Relaxed structures: amorphous SiO2/HfO2 with an oxide layer of 75% Ra and 25% Ce

Each slab has the added oxide between SiO2 below and HfO2 above. Learned potentials melted, quenched and relaxed it. DFT then relaxed only its middle, for up to 12 steps.

A slab (Ce2Hf24O106Ra6Si24), relaxed in r2SCAN:
162
Lattice="10.5 0 0 0 10.5 0 0 0 30" pbc="T T F"
O 7.487 4.775 5.286
O 4.785 4.361 5.395
O 6.222 2.207 5.558
O 9.976 4.324 5.72
O 2.153 3.563 5.755
Si 6.265 3.812 5.844
O 9.567 6.902 5.751
O 0.274 1.742 6.045
Si 8.825 5.439 6.049
O 1.538 8.068 5.971
O 9.984 9.557 6.14
O 6.051 10.086 6.118
O 8.296 1.01 6.212
Si 0.625 3.317 6.29
Si 3.409 4.463 6.278
O 2.889 5.972 6.3
O 4.306 8.141 6.375
Si 6.728 1.001 6.542
Si 10.488 8.053 6.489
Si 9.77 0.587 6.633
Si 2.859 7.511 6.74
Si 5.507 8.925 7.121
O 6.395 3.799 7.465
O 8.242 5.737 7.535
O 6.797 7.999 7.559
O 0.604 3.731 7.844
O 3.838 4.085 7.812
O 0.049 7.833 8.141
O 9.853 0.628 8.24
O 6.477 1.127 8.17
O 2.609 7.785 8.324
Si 7.15 6.618 8.353
O 4.895 9.647 8.44
Si 5.287 4.387 8.474
O 5.663 5.964 8.54
Si 1.29 8.159 9.178
Si 5.708 0.218 9.284
Si 0.146 3.322 9.35
O 9.116 2.841 9.525
Si 0.224 0.551 9.575
O 1.222 9.756 9.562
O 1.09 1.97 9.72
O 7.767 7.269 9.719
O 5.463 3.653 9.869
O 4.634 1.136 10.066
O 6.801 9.909 10.205
O 0.31 4.545 10.438
O 1.413 7.311 10.558
Si 7.291 8.419 10.784
O 9.884 0.557 10.944
Si 4.873 2.527 10.88
Ce 8.173 2.145 11.376
O 3.517 3.199 11.486
O 6.086 7.719 11.567
O 8.375 4.251 11.717
O 8.562 8.791 11.717
O 6.069 2.217 11.894
Si 9.983 4.441 11.867
Si 2.131 7.004 11.991
O 3.596 7.653 12.12
O 4.888 5.356 12.258
Ce 1.32 1.188 12.446
O 2.297 5.409 12.381
O 10.436 2.99 12.479
Si 3.601 4.403 12.621
Si 5.038 6.989 12.561
O 3.177 0.835 12.88
O 10.055 5.701 12.879
O 1.167 7.705 13.115
Si 8.812 9.354 13.234
O 9.986 10.434 13.576
O 8.033 2.081 13.698
O 7.357 9.997 13.67
Si 10.436 6.923 13.873
O 9.174 7.967 14.043
O 3.633 3.685 14.053
O 5.503 7.08 14.064
Si 7.157 0.93 14.48
O 1.393 1.754 14.555
Ra 7.345 4.982 14.567
O 5.633 1.26 14.858
Hf 3.567 1.351 14.916
Hf 9.831 1.836 15.159
O 0.334 6.495 15.336
O 3.354 10.037 15.351
O 9.684 3.654 15.626
O 8.06 0.821 15.813
Ra 1.905 4.394 16.005
Ra 1.194 9.072 16.097
Ra 5.319 8.51 16.203
O 0.001 1.047 16.836
O 6.966 6.442 16.784
O 3.316 1.929 16.908
O 2.913 7.095 17.175
Ra 9.895 6.235 17.991
Ra 6.734 1.348 18.063
O 7.968 4.588 18.591
O 8.709 9.978 18.586
O 1.519 10.112 18.649
O 4.579 10.352 18.626
Hf 2.98 1.131 18.727
O 4.849 4.94 18.668
O 1.744 5.049 18.701
Hf 6.61 6.102 18.65
Hf 10.204 0.844 18.789
Hf 3.355 6.385 18.908
O 5.164 7.587 19.027
O 1.196 2.187 19.291
O 8.952 2.197 19.362
O 7.883 7.359 19.483
O 3.538 2.612 19.928
O 10.402 7.91 20.013
O 2.977 7.858 20.241
Hf 4.779 9.185 20.245
O 6.505 2.623 20.331
Hf 8.255 3.74 20.341
Hf 1.554 3.881 20.286
Hf 8.556 8.979 20.282
Hf 4.993 3.861 20.427
Hf 1.401 9.072 20.419
O 10.188 4.638 20.696
O 6.651 9.887 20.701
O 6.627 5.182 20.829
O 3.145 10.41 20.819
O 10.229 10.406 20.807
O 3.203 5.087 20.856
O 1.421 3.89 22.473
O 4.924 3.887 22.471
O 8.418 3.889 22.47
O 1.425 9.14 22.477
O 4.919 9.138 22.471
O 8.42 9.138 22.474
O 1.421 1.168 22.669
O 4.919 1.167 22.67
O 8.421 1.165 22.667
O 1.422 6.418 22.667
O 4.921 6.416 22.665
O 8.422 6.417 22.668
Hf 3.17 0.053 22.959
Hf 6.669 0.054 22.955
Hf 10.171 0.055 22.958
Hf 3.171 5.304 22.954
Hf 6.67 5.304 22.954
Hf 10.171 5.305 22.955
Hf 1.421 2.641 24.058
Hf 4.92 2.641 24.058
Hf 8.42 2.642 24.055
Hf 1.423 7.889 24.059
Hf 4.921 7.89 24.055
Hf 8.421 7.89 24.058
O 3.172 3.936 24.429
O 6.671 3.938 24.432
O 10.168 3.937 24.429
O 3.174 9.185 24.435
O 6.668 9.187 24.43
O 10.17 9.186 24.433
O 3.169 1.494 24.484
O 6.671 1.495 24.48
O 10.17 1.496 24.482
O 3.172 6.743 24.48
O 6.671 6.745 24.48
O 10.172 6.744 24.482

A slab (Ce2Hf24O106Ra6Si24), relaxed in r2SCAN:
162
Lattice="10.5 0 0 0 10.5 0 0 0 30" pbc="T T F"
O 8.751 1.072 5.272
O 0.899 1.515 5.389
O 9.747 3.645 5.48
O 7.981 8.925 5.55
O 6.188 0.344 5.75
O 3.649 1.097 5.804
O 9.071 6.394 5.756
Si 9.928 2.061 5.86
Si 7.746 10.481 5.989
O 7.373 4.471 6.129
Si 8.949 4.845 6.261
Si 2.13 1.106 6.388
Si 8.864 7.868 6.431
O 10.311 8.581 6.51
Si 5.07 1.144 6.602
O 5.533 2.681 6.769
O 1.906 10.106 6.964
Si 6.373 3.944 7.279
O 9.815 1.931 7.489
O 2.064 2.247 7.521
O 8.029 0.079 7.595
O 5.334 5.141 7.62
Si 0.784 9.171 7.647
O 9.45 4.824 7.818
O 8.181 7.773 7.916
O 4.922 0.519 8.102
O 1.421 7.861 8.333
Si 9.256 0.728 8.428
O 7.304 3.575 8.573
O 10.433 10.126 8.659
O 3.167 4.187 8.769
Si 4.35 5.271 8.889
Si 2.384 2.801 8.984
O 3.718 6.763 8.968
Si 8.461 4.639 9.098
O 7.563 5.931 9.498
Si 2.174 7.08 9.539
Si 7.68 7.535 9.461
Si 4.4 0.9 9.571
O 6.292 8.362 9.595
O 2.865 1.395 9.688
O 9.034 1.556 9.749
O 1.272 5.781 9.878
O 5.114 2.271 9.961
O 1.159 3.175 9.963
O 6.898 0.383 10.313
O 9.436 4.423 10.348
O 5.156 4.773 10.302
O 4.496 10.08 10.487
Si 0.544 4.535 10.678
Si 6.02 9.564 10.655
O 2.273 7.972 10.889
O 8.452 7.963 10.882
Si 7.969 1.431 10.953
Si 5.699 3.364 10.962
O 7.282 2.938 11.131
Ra 1.223 0.509 11.898
O 8.854 0.842 12.11
O 4.458 7.17 12.118
O 6.452 9.176 12.142
O 0.705 4.585 12.236
Si 2.929 7.747 12.403
Si 7.783 8.258 12.404
O 5.172 3.21 12.491
O 7.05 6.899 12.998
O 2.294 2.654 13.109
O 2.865 9.18 13.114
Ce 3.086 4.563 13.248
O 4.581 0.797 13.262
O 2.222 6.628 13.305
Si 5.411 6.91 13.452
O 8.712 8.972 13.48
O 7.128 1.819 13.661
Si 5.521 1.997 13.689
Ra 8.383 4.315 13.665
O 10.347 1.299 14.13
O 5.157 5.45 14.052
Hf 8.595 0.439 14.186
O 5.011 8.001 14.554
Hf 3.994 9.902 14.694
Hf 1.287 2.524 14.916
O 5.148 2.674 15.11
O 2.377 4.271 15.149
O 2.445 0.802 15.193
O 5.917 10.322 15.282
O 10.09 3.675 15.517
O 8.357 0.954 16.102
O 7.188 3.998 16.339
O 0.15 9.406 16.277
Ra 1.447 6.461 16.383
O 3.074 9.196 16.407
Si 5.849 3.106 16.549
O 1.242 2.262 16.948
Ra 5.992 6.56 16.877
Hf 1.542 0.127 17.009
Hf 6.685 10.433 17.012
Ce 9.386 2.717 17.339
O 4.636 3.948 17.252
O 7.936 8.889 17.409
O 6.215 1.857 17.547
O 5.364 9.18 17.877
Hf 2.932 3.186 18.117
Hf 9.823 8.807 18.061
O 10.162 0.727 18.325
O 10.039 6.832 18.269
O 3.013 1.076 18.427
O 3.556 6.698 18.366
Hf 3.475 8.641 18.395
O 1.734 4.67 18.471
O 1.494 9.17 18.521
O 9.288 3.996 19.002
O 3.692 3.653 19.863
Hf 10.03 5.7 19.954
O 9.383 9.182 19.958
Hf 3.143 5.557 20.222
O 3.871 9.267 20.177
Ra 6.525 3.572 20.303
Hf 10.01 0.476 20.396
Hf 3.269 0.599 20.436
Ra 6.68 8.824 20.367
O 1.355 1.204 20.849
O 8.383 1.393 20.804
O 1.326 6.294 20.774
O 4.81 6.373 20.817
O 8.443 6.396 20.752
O 4.952 1.362 20.891
O 3.114 5.149 22.509
O 6.615 5.15 22.506
O 10.122 5.156 22.511
O 3.115 10.4 22.504
O 6.619 10.399 22.505
O 10.114 10.405 22.506
O 3.116 2.426 22.701
O 6.618 2.426 22.7
O 10.117 2.433 22.697
O 3.116 7.675 22.703
O 6.618 7.676 22.701
O 10.118 7.682 22.7
Hf 1.365 1.315 22.986
Hf 4.866 1.313 22.988
Hf 8.368 1.314 22.99
Hf 1.367 6.563 22.995
Hf 4.867 6.562 22.992
Hf 8.369 6.565 22.991
Hf 3.116 3.898 24.092
Hf 6.617 3.897 24.09
Hf 10.118 3.899 24.092
Hf 3.118 9.149 24.088
Hf 6.619 9.149 24.089
Hf 10.118 9.152 24.09
O 1.365 2.75 24.516
O 4.867 2.749 24.514
O 8.369 2.75 24.518
O 1.367 5.192 24.471
O 4.865 5.191 24.464
O 8.364 5.191 24.462
O 1.367 8.003 24.519
O 4.868 8.001 24.515
O 8.369 8 24.517
O 1.365 10.444 24.459
O 4.867 10.441 24.461
O 8.365 10.442 24.465

A slab (Ce2Hf24O106Ra6Si24), relaxed in r2SCAN:
162
Lattice="10.5 0 0 0 10.5 0 0 0 31" pbc="T T F"
O 8.5 3.417 5.387
O 6.526 1.433 5.906
Si 7.221 2.867 6.307
O 3.839 0.305 6.475
O 5.876 3.805 6.52
Si 9.366 3.855 6.777
Si 5.399 0.698 6.872
O 9.153 5.465 6.929
O 0.466 3.497 6.997
O 6.089 9.77 7.14
O 1.533 9.385 7.327
Si 2.679 0.043 7.623
O 3.312 3.668 7.62
O 8.234 2.994 7.659
O 7.688 7.738 7.717
Si 4.943 3.433 7.83
O 1.906 1.447 7.855
Si 1.785 3.06 7.922
Si 8.811 6.591 8.05
O 5.182 1.82 8.062
O 10.291 7.312 8.242
Si 6.584 8.789 8.307
Si 1.046 8.331 8.505
O 2.461 7.602 8.949
O 5.242 8.067 8.93
O 5.672 4.279 9.01
O 3.459 9.999 8.969
O 8.081 5.749 9.248
O 1.367 3.552 9.418
O 7.314 9.8 9.356
Si 3.756 8.474 9.501
O 0.505 9.265 9.719
Si 6.778 5.072 9.956
O 7.668 1.654 10.291
O 3.155 5.27 10.285
Si 6.768 0.283 10.532
O 5.813 6.234 10.513
Si 1.649 4.661 10.569
O 5.176 0.334 10.771
O 0.633 5.895 10.776
O 2.347 0.547 10.973
Si 4.294 6.136 11.037
O 3.84 7.749 11.03
Si 0.92 10.24 11.022
O 10.177 0.813 11.229
O 7.343 4.329 11.305
O 3.997 2.591 11.416
Si 8.665 1.246 11.55
Si 3.822 0.945 11.634
O 1.56 3.76 11.928
O 7.635 10.475 11.943
O 0.994 9.223 12.254
O 4.521 5.207 12.39
Si 4.426 3.564 12.643
Ce 0.365 7.203 12.553
O 8.509 2.407 12.678
Si 7.394 3.606 12.751
O 8.796 7.63 13.048
O 3.989 0.501 13.13
O 5.898 2.989 13.068
Si 1.858 4.172 13.459
O 1.847 5.791 13.548
O 3.332 3.526 13.842
O 7.675 4.413 14.128
Ra 6.195 0.344 14.515
O 0.787 3.504 14.455
Si 9.049 8.163 14.566
O 0.177 8.021 14.658
O 8.547 9.591 15.075
Ra 3.895 6.789 15.177
Si 6.925 4.129 15.599
O 8.393 7.068 15.622
O 5.488 4.765 15.761
Si 0.724 3.927 16.042
O 6.991 2.587 16.138
O 10.447 5.375 16.14
Ra 0.697 10.344 16.161
O 5.114 8.999 16.25
Si 9.057 6.008 16.646
O 10.353 2.752 16.731
O 2.171 4.179 16.656
O 7.976 4.783 16.718
O 2.466 8.262 17
Ra 4.219 2.8 17.487
Ra 7.473 8.975 17.657
Hf 3.955 9.209 17.851
O 2.481 0.341 18.038
Ce 8.58 2.765 18.008
O 9.181 6.648 18.09
O 5.382 0.418 18.276
O 9.151 0.777 18.282
Ra 1.97 6.131 18.613
O 4.575 7.392 18.826
O 9.819 4.118 19.55
O 4.123 4.626 19.698
O 7.374 2.033 19.795
O 7.128 4.721 19.825
O 7.241 7.297 19.84
Hf 2.035 0.452 19.992
O 0.259 9.692 19.983
O 3.836 9.753 19.97
Hf 8.887 6.044 20.124
Hf 5.55 6.089 20.083
O 7.335 10.015 20.128
Hf 5.569 0.689 20.249
O 3.482 1.89 20.26
O 0.205 6.749 20.251
Hf 9.169 0.636 20.417
O 0.552 1.789 20.38
Hf 7.252 3.404 21.429
Hf 0.067 3.482 21.382
Hf 3.869 3.538 21.387
O 2.211 7.439 21.47
Hf 0.327 8.32 21.495
Hf 7.246 8.559 21.529
O 5.574 2.273 21.57
O 5.414 7.422 21.601
Hf 3.739 8.586 21.599
O 8.954 2.197 21.738
O 8.909 7.425 21.734
O 1.96 4.209 21.76
O 5.523 4.791 21.916
O 8.956 4.769 21.909
O 2.082 10.03 21.926
O 9.047 9.905 21.995
O 5.519 9.985 21.961
O 0.259 3.564 23.605
O 3.757 3.556 23.606
O 7.253 3.56 23.609
O 0.258 8.814 23.606
O 3.759 8.808 23.597
O 7.258 8.812 23.602
O 0.259 0.84 23.792
O 3.76 0.835 23.8
O 7.26 0.839 23.795
O 0.257 6.091 23.803
O 3.758 6.082 23.794
O 7.259 6.087 23.796
Hf 2.005 4.972 24.088
Hf 5.508 4.967 24.087
Hf 9.009 4.974 24.09
Hf 2.008 10.222 24.084
Hf 5.51 10.222 24.084
Hf 9.009 10.223 24.084
Hf 0.26 2.307 25.186
Hf 3.759 2.305 25.191
Hf 7.259 2.305 25.19
Hf 0.259 7.561 25.191
Hf 3.759 7.556 25.181
Hf 7.259 7.558 25.185
O 2.007 1.157 25.613
O 5.511 1.159 25.611
O 9.01 1.157 25.612
O 2.005 3.599 25.562
O 5.504 3.6 25.566
O 9.011 3.599 25.56
O 2.011 6.41 25.614
O 5.508 6.409 25.608
O 9.006 6.411 25.619
O 2.011 8.851 25.557
O 5.508 8.85 25.555
O 9.008 8.852 25.558

A slab (Ce2Hf24O106Ra6Si24), relaxed in r2SCAN:
162
Lattice="10.5 0 0 0 10.5 0 0 0 30" pbc="T T F"
O 1.021 2.878 5.485
O 8.848 3.365 5.465
O 9.662 0.844 5.615
O 8.934 8.699 5.612
O 3.728 3.622 5.651
O 1.872 5.429 5.672
O 8.555 5.945 5.694
O 6.349 4.383 5.947
O 5.6 1.878 5.953
Si 10.038 2.383 6.005
Si 2.183 3.877 6.08
Si 7.954 4.515 6.211
O 3.03 7.819 6.299
Si 8.817 10.15 6.347
Si 5.149 3.364 6.399
Si 9.135 7.288 6.414
O 4.617 9.996 6.468
O 7.244 10.468 6.464
Si 1.817 6.752 6.627
O 0.26 7.228 6.591
Si 5.798 0.552 6.844
Si 4.233 8.568 7.134
O 5.679 7.827 7.329
O 10.024 2.492 7.633
O 2.139 3.711 7.701
O 8.171 4.303 7.827
O 8.223 7.359 7.773
O 9.385 9.998 7.848
O 4.959 3.397 8.026
O 2.187 6.271 8.138
O 5.723 0.973 8.426
Si 6.803 7.678 8.498
Si 9.48 3.697 8.575
O 3.749 8.803 8.648
O 1.15 9.013 8.646
O 0.044 4.913 8.677
Si 1.66 4.864 8.734
Si 10.202 9.527 9.13
Si 5.323 2.337 9.209
O 6.894 9.034 9.399
O 6.338 6.486 9.498
Si 2.463 9.039 9.541
O 9.603 8.261 9.952
O 10.277 0.276 10.137
O 3.957 2.111 10.055
O 9.255 3.246 10.154
O 2.149 4.665 10.241
O 6.312 2.817 10.376
O 2.628 10.382 10.377
O 2.22 7.859 10.611
Si 6.935 9.292 11.006
Si 3.048 1.246 11.053
Si 6.018 6.58 11.083
O 1.779 2.19 11.297
O 4.464 6.886 11.397
O 5.524 9.91 11.487
O 8.115 10.218 11.547
Si 1.948 3.786 11.612
Ce 10.411 7.105 11.595
Si 9.722 0.059 11.659
O 6.973 7.786 11.684
Si 9.573 3.099 11.775
O 6.369 5.264 11.873
Si 3.083 7.487 11.957
O 0.387 4.089 12.076
O 9.82 1.568 12.28
Ce 5.466 3.412 12.325
O 0.011 9.38 12.411
O 3.838 0.97 12.472
O 3.307 3.947 12.456
O 1.983 6.635 12.724
O 8.39 3.603 12.777
O 3.426 8.851 12.779
Si 4.6 10.017 12.84
O 9.53 6.746 13.209
O 6.289 3.933 14.213
O 5.291 9.944 14.24
Si 7.909 3.56 14.401
Ra 7.252 7.092 14.587
Ra 1.008 8.07 14.85
O 7.927 2.142 15.084
O 8.661 4.679 15.301
O 8.995 8.812 15.448
Ra 10.039 1.19 16.046
O 3.032 7.028 16.34
Ra 4.269 9.489 16.694
O 0.358 3.576 17.077
O 8.014 6.741 17.126
Hf 9.561 5.074 17.2
O 0.288 6.734 17.17
Hf 9.081 8.599 17.369
Ra 6.137 2.937 17.474
O 0.482 9.411 17.482
O 8.12 10.379 17.758
Hf 2.182 6.508 17.927
O 5.391 0.658 18.51
O 8.103 4.492 18.48
O 5.36 5.185 18.482
O 2.756 4.656 18.572
O 5.543 8.19 18.623
O 2.732 1.311 18.671
O 0.155 1.4 18.685
O 2.645 8.335 18.766
Hf 6.797 6.476 19.032
Hf 1.301 3.169 19.084
Hf 1.469 10.261 19.077
O 0.087 5.021 19.179
O 8.103 8.191 19.168
Hf 6.777 9.796 19.262
O 5.132 2.962 20.069
Hf 4.196 1.205 20.22
Hf 4.158 4.737 20.18
Hf 9.011 4.345 20.341
Hf 9.415 1.162 20.39
Ra 10.486 7.47 20.429
Hf 4.116 8.164 20.358
O 0.112 10.06 20.468
O 0.007 2.935 20.636
O 5.319 6.516 20.585
O 7.95 2.725 20.71
O 2.678 3.027 20.706
O 7.997 6.089 20.689
O 2.722 6.483 20.697
O 5.245 9.873 20.673
O 2.741 9.989 20.73
O 7.905 10.351 20.769
O 3.923 1.192 22.443
O 9.171 1.189 22.424
O 3.921 4.691 22.443
O 9.171 4.684 22.428
O 3.924 8.186 22.442
O 9.171 8.19 22.426
O 1.395 1.188 22.631
O 6.642 1.185 22.627
O 1.397 4.685 22.633
O 6.642 4.687 22.621
O 1.398 8.19 22.632
O 6.643 8.185 22.618
Hf 2.513 2.936 22.929
Hf 7.76 2.937 22.906
Hf 2.514 6.438 22.926
Hf 7.762 6.436 22.905
Hf 2.512 9.939 22.925
Hf 7.76 9.936 22.904
Hf 5.178 1.185 24.025
Hf 10.419 1.186 24.014
Hf 5.179 4.686 24.022
Hf 10.423 4.684 24.015
Hf 5.18 8.184 24.02
Hf 10.423 8.187 24.013
O 1.071 2.934 24.45
O 3.884 2.94 24.402
O 6.327 2.937 24.438
O 9.128 2.936 24.38
O 1.069 6.436 24.442
O 3.883 6.438 24.402
O 6.327 6.436 24.436
O 9.13 6.437 24.38
O 1.068 9.937 24.446
O 3.883 9.939 24.397
O 6.326 9.93 24.439
O 9.127 9.942 24.379

A slab (Ce2Hf24O106Ra6Si24), relaxed in r2SCAN:
162
Lattice="10.5 0 0 0 10.5 0 0 0 30" pbc="T T F"
O 0.058 4.29 5.239
O 0.013 8.662 5.231
O 9.067 2.102 5.347
O 8.322 10.027 5.309
O 1.52 6.485 5.481
O 8.272 7.332 5.504
O 6.614 1.457 5.628
O 2.605 4.09 5.604
O 2.578 8.879 5.57
O 8.034 4.657 5.701
Si 9.26 3.594 5.907
Si 9.034 8.709 5.88
Si 8.101 0.973 5.983
Si 1.323 4.971 5.978
Si 1.286 8.006 5.959
O 4.821 10.1 5.994
O 4.25 2.17 6.088
O 4.728 7.453 6.125
O 4.949 4.838 6.426
Si 3.943 8.838 6.42
Si 5.319 1.043 6.484
Si 3.852 3.66 6.516
Si 8.076 6.075 6.508
Si 5.199 6.271 7.13
O 6.773 6.34 7.392
O 9.481 3.463 7.525
O 9.126 8.83 7.505
O 8.233 0.871 7.606
O 1.112 4.947 7.606
O 9.29 6.03 7.589
O 1.049 8.034 7.571
O 3.565 8.89 8
O 5.707 0.946 8.074
O 3.523 3.583 8.076
Si 10.117 4.784 8.229
Si 10.39 8.672 8.507
O 4.507 6.543 8.578
Si 7.152 0.854 8.825
O 1.491 1.993 8.853
O 0.474 10.101 9.011
Si 3.986 7.92 9.236
Si 2.703 3.014 9.333
O 7.277 2.177 9.704
O 7.31 10.024 9.742
O 10.216 5.145 9.788
Si 1.268 0.688 9.87
O 9.958 7.926 9.858
O 5.269 8.451 10.02
O 3.931 2.405 10.224
O 2.839 7.624 10.331
O 1.831 3.884 10.41
O 2.722 0.182 10.463
O 9.584 2.931 10.554
Si 0.243 4.013 10.833
Si 6.178 9.503 10.786
Si 8.037 2.654 11.061
O 5.301 0.28 11.221
Si 3.891 1.093 11.213
O 0.496 0.991 11.273
Si 9.961 8.188 11.432
O 7.24 3.752 11.832
O 8.275 1.298 11.97
Si 2.621 7.572 11.95
O 9.505 9.588 12.02
O 8.963 7.08 12.112
O 0.94 7.904 12.076
O 6.812 8.719 12.057
Si 9.735 0.688 12.303
O 0.213 4.324 12.412
O 2.58 6.069 12.571
O 3.648 1.618 12.691
Ra 4.907 4.198 12.679
Si 7.55 7.528 12.89
O 3.403 8.568 12.895
O 6.652 6.246 13.314
Ce 0.529 6.021 13.564
O 10.168 1.062 13.784
Ra 2.083 0.024 14.03
O 7.974 8.036 14.346
Ra 6.543 10.175 15.103
O 9.327 5.634 15.229
O 1.494 5.94 15.323
Hf 7.312 6.163 15.337
O 6.219 4.359 15.443
O 0.551 8.401 15.654
Ra 10.025 2.685 16.003
O 3.874 10.371 16.024
Ra 3.489 7.693 16.116
O 6.061 7.456 16.233
O 8.638 0.353 16.458
Hf 10.489 6.654 16.635
O 2.738 2.819 16.941
O 8.741 7.796 16.916
Hf 9.989 9.589 16.998
O 1.026 0.418 17.338
Hf 6.233 3.784 17.349
Hf 3.649 1.138 17.495
O 7.347 5.494 17.513
O 5.557 1.761 17.631
O 0.562 5.032 17.654
O 7.963 2.789 17.859
Hf 7.049 7.506 18.099
O 0.51 7.984 18.273
Hf 2.149 4.032 18.438
O 6.405 9.373 18.427
O 4.672 4.333 18.471
O 2.833 6.087 18.596
O 3.595 8.954 18.797
O 0.595 2.835 19.027
O 9.515 10.218 19.04
Ce 7.441 1.121 19.112
Hf 0.926 0.906 19.325
O 2.872 1.172 19.33
O 8.424 7.408 19.532
Hf 2.14 7.759 19.523
O 5.598 7 19.581
Ra 9.2 4.757 19.677
Hf 4.309 5.43 20.126
Hf 5.1 8.953 20.104
Hf 9.817 8.499 20.259
O 6.996 3.304 20.409
O 1.25 9.637 20.408
O 6.208 0.092 20.538
O 2.739 4.059 20.479
O 0.6 7.003 20.681
O 3.205 6.884 21.052
O 8.588 0.992 21.493
O 0.743 1.501 21.613
O 3.776 9.444 21.68
O 0.384 4.738 21.918
O 8.627 5.876 21.93
O 5.21 5.09 22.046
O 8.799 8.707 21.985
O 6.115 8.464 22.127
Hf 1.718 3.259 22.291
Hf 6.702 3.571 22.312
Hf 2.004 10.413 22.327
Hf 7.144 10.31 22.395
O 6.007 1.649 22.467
Hf 1.61 6.52 22.549
O 1.152 8.489 22.663
O 3.031 1.809 22.819
Hf 7.282 6.993 23.074
Hf 9.701 1.495 23.237
O 2.646 4.715 23.298
O 8.335 2.99 23.359
Hf 9.49 4.803 23.454
Hf 4.49 8.63 23.53
Hf 9.874 8.773 23.696
O 0.522 0.045 23.848
O 7.212 5.066 23.761
O 3.193 7.043 23.756
Hf 4.617 1.4 23.9
O 0.298 3.183 23.88
Hf 4.5 5.303 23.861
O 0.073 6.463 23.94
O 8.524 10.451 23.903
O 5.808 10.21 24.02
O 3.295 10.192 24.06
O 5.579 7.016 24.294
O 4.947 3.35 24.375
O 8.341 7.751 24.467

A slab (Ce2Hf24O106Ra6Si24), relaxed in r2SCAN:
162
Lattice="10.5 0 0 0 10.5 0 0 0 30" pbc="T T F"
O 4.976 3.59 5.361
O 7.311 4.863 5.413
O 5.118 6.359 5.422
O 6.064 8.851 5.474
O 5.819 0.955 5.563
O 8.28 0.032 5.694
O 0.345 1.408 5.74
O 8.697 2.614 5.667
O 3.318 1.573 5.84
Si 5.746 4.946 5.878
Si 4.845 2.131 6.113
O 3.46 8.271 6.077
Si 6.719 10.214 6.098
Si 9.296 1.217 6.244
Si 8.514 4.124 6.225
O 9.864 5.05 6.171
Si 5.002 7.804 6.151
Si 1.825 1.175 6.418
O 1.703 10.051 6.423
O 1.164 7.209 6.628
Si 2.095 8.552 6.903
Si 0.31 5.913 7.202
O 5.679 4.941 7.51
O 5.481 2.404 7.623
O 1.847 2.175 7.706
O 7.958 3.794 7.722
O 6.62 9.999 7.736
O 5.318 7.782 7.751
O 9.252 0.925 7.873
O 1.253 4.799 7.935
Si 6.4 3.652 8.194
O 9.771 6.56 8.228
O 2.117 8.838 8.502
Si 1.799 3.466 8.684
Si 5.643 9.071 8.685
O 8.858 8.914 8.902
O 4.357 10.012 9.003
Si 8.931 0.018 9.249
O 3.248 3.867 9.313
Si 9.476 7.543 9.474
Si 2.925 9.659 9.651
O 6.415 3.719 9.782
O 0.732 3.266 9.9
O 6.088 8.24 10.019
O 7.541 0.369 10.105
O 2.159 0.522 10.11
O 4.143 6.254 10.28
O 10.037 0.043 10.448
O 8.58 6.588 10.428
Si 3.531 4.784 10.631
O 0.103 8.045 10.566
Si 5.382 7.11 10.96
O 3.31 8.898 11.033
Si 6.184 4.293 11.256
Si 0.978 3.671 11.448
O 6.413 5.911 11.433
O 2.148 4.818 11.473
O 4.616 4.057 11.601
Si 10.196 9.288 11.644
Si 2.023 0.761 11.722
Si 7.376 10.463 11.702
O 8.507 9.261 12.031
O 1.433 2.239 12.139
O 5.841 10.113 12.111
O 7.232 3.669 12.263
O 10.278 4.279 12.33
O 5.024 7.827 12.349
Si 4.272 9.455 12.346
O 3.483 0.541 12.361
Ce 9.063 6.297 12.437
O 0.981 10.142 12.388
O 7.948 1.156 12.672
O 10.417 8.084 13.023
Si 7.171 2.447 13.394
O 5.747 2.034 13.829
O 3.544 9.09 13.815
Hf 1.594 8.535 14.213
O 8.181 6.284 14.273
Ce 10.326 2.754 14.409
O 8.176 3.031 14.507
Ra 4.786 6.488 14.694
O 2.105 6.905 15.023
O 1.644 2.874 15.075
Ra 3.862 1.383 15.278
O 0.891 9.792 15.508
Ra 8.227 9.607 15.564
O 4.64 4.149 15.848
O 9.662 1.333 15.977
O 9.8 4.306 16.093
Hf 8.478 5.974 16.286
O 6.704 7.107 16.616
O 9.544 7.516 16.717
Ra 1.899 4.802 16.983
O 6.866 2.108 17.062
Hf 0.651 0.242 17.303
Hf 8.745 2.754 17.279
Hf 5.643 3.743 17.392
O 2.722 0.337 17.509
O 7.615 4.585 17.523
O 9.362 9.944 17.937
O 0.39 2.171 18.011
O 4.264 2.754 18.349
O 5.08 5.604 18.445
O 4.734 9.02 18.384
Hf 5.955 7.52 18.547
O 10.386 5.98 18.613
Hf 9.872 8.069 18.741
O 1.189 9.196 18.702
O 7.822 7.912 19.131
O 8.703 2.534 19.247
Hf 3.068 9.971 19.187
O 2.478 6.82 19.66
O 2.065 1.243 19.952
Hf 0.177 2.217 20.04
O 2.392 4.21 20.045
Ra 7.503 0.153 20.163
Hf 3.675 2.425 20.229
Hf 3.99 5.705 20.223
Ra 7.7 4.87 20.286
Hf 0.874 5.804 20.302
O 4.594 0.632 20.48
O 5.265 7.226 20.551
O 10.3 7.473 20.714
O 10.037 0.592 20.787
O 5.011 3.98 20.798
O 10.297 4.097 20.806
O 3.547 2.304 22.406
O 8.798 2.3 22.405
O 3.55 5.797 22.401
O 8.797 5.802 22.401
O 3.547 9.313 22.398
O 8.796 9.312 22.397
O 0.823 2.302 22.604
O 6.073 2.299 22.595
O 0.82 5.799 22.598
O 6.071 5.795 22.602
O 0.82 9.303 22.594
O 6.07 9.298 22.598
Hf 4.954 0.549 22.887
Hf 10.204 0.552 22.889
Hf 4.955 4.045 22.892
Hf 10.206 4.049 22.892
Hf 4.96 7.547 22.888
Hf 10.207 7.552 22.885
Hf 2.291 2.3 23.992
Hf 7.538 2.296 23.987
Hf 2.292 5.799 23.983
Hf 7.543 5.796 23.986
Hf 2.291 9.304 23.982
Hf 7.543 9.301 23.983
O 1.139 0.549 24.416
O 6.387 0.549 24.413
O 8.829 0.548 24.362
O 3.58 0.552 24.36
O 6.39 4.045 24.417
O 1.142 4.053 24.418
O 3.582 4.051 24.364
O 8.83 4.051 24.361
O 6.396 7.547 24.413
O 1.145 7.552 24.407
O 3.584 7.553 24.354
O 8.835 7.553 24.354
